Relaxed crystal structures

Cu2Te (P63/mmc), relaxed in r2SCAN:
{"group": "P6_3/mmc", "cell": {"a": 4.003, "c": 7.629}, "sites": [["Cu", "4f", "1/3", "2/3", 0.0743], ["Te", "2b", 0, 0, 0.25]]}

Ni2Te (P63/mmc), relaxed in r2SCAN:
{"group": "P6_3/mmc", "cell": {"a": 3.766, "c": 7.574}, "sites": [["Ni", "4f", "1/3", "2/3", 0.0793], ["Te", "2b", 0, 0, 0.25]]}

Po2Te (P-3m1), relaxed in r2SCAN:
{"group": "P-3m1", "cell": {"a": 4.578, "c": 5.885}, "sites": [["Po", "2d", "1/3", "2/3", 0.3397], ["Te", "1a", 0, 0, 0]]}

Bi2Te (P-3m1), relaxed in r2SCAN:
{"group": "P-3m1", "cell": {"a": 4.564, "c": 5.65}, "sites": [["Bi", "2d", "1/3", "2/3", 0.3392], ["Te", "1a", 0, 0, 0]]}

Po2Te (P-3m1), relaxed in r2SCAN:
{"group": "P-3m1", "cell": {"a": 4.412, "c": 13.305}, "sites": [["Po", "1a", 0, 0, 0], ["Po", "1b", 0, 0, 0.5], ["Po", "2d", "1/3", "2/3", 0.6459], ["Te", "2d", "1/3", "2/3", 0.1376]]}

Po2Te (P4/mmm), relaxed in r2SCAN:
{"group": "P4/mmm", "cell": {"a": 3.299, "c": 9.829}, "sites": [["Po", "2g", 0, 0, 0.3329], ["Te", "1a", 0, 0, 0]]}

Po2Te (C2/m), relaxed in r2SCAN:
{"group": "C2/m", "cell": {"a": 14.868, "b": 4.421, "c": 10.213, "beta": 92.31}, "sites": [["Po", "4i", 0.0111, 0, 0.3531], ["Po", "4i", 0.3363, 0, 0.6716], ["Po", "4i", 0.3452, 0, 0.0157], ["Te", "2a", 0, 0, 0], ["Te", "4i", 0.3154, 0, 0.2989]]}

Po2Te (C2), relaxed in r2SCAN:
{"group": "C2", "cell": {"a": 7.797, "b": 4.723, "c": 6.127, "beta": 91.02}, "sites": [["Po", "4c", 0.146, 0, 0.3356], ["Te", "2a", 0, 0.609, 0]]}

Hg2Te (P-3m1), relaxed in r2SCAN:
{"group": "P-3m1", "cell": {"a": 4.361, "c": 5.067}, "sites": [["Hg", "2d", "1/3", "2/3", 0.3343], ["Te", "1a", 0, 0, 0]]}
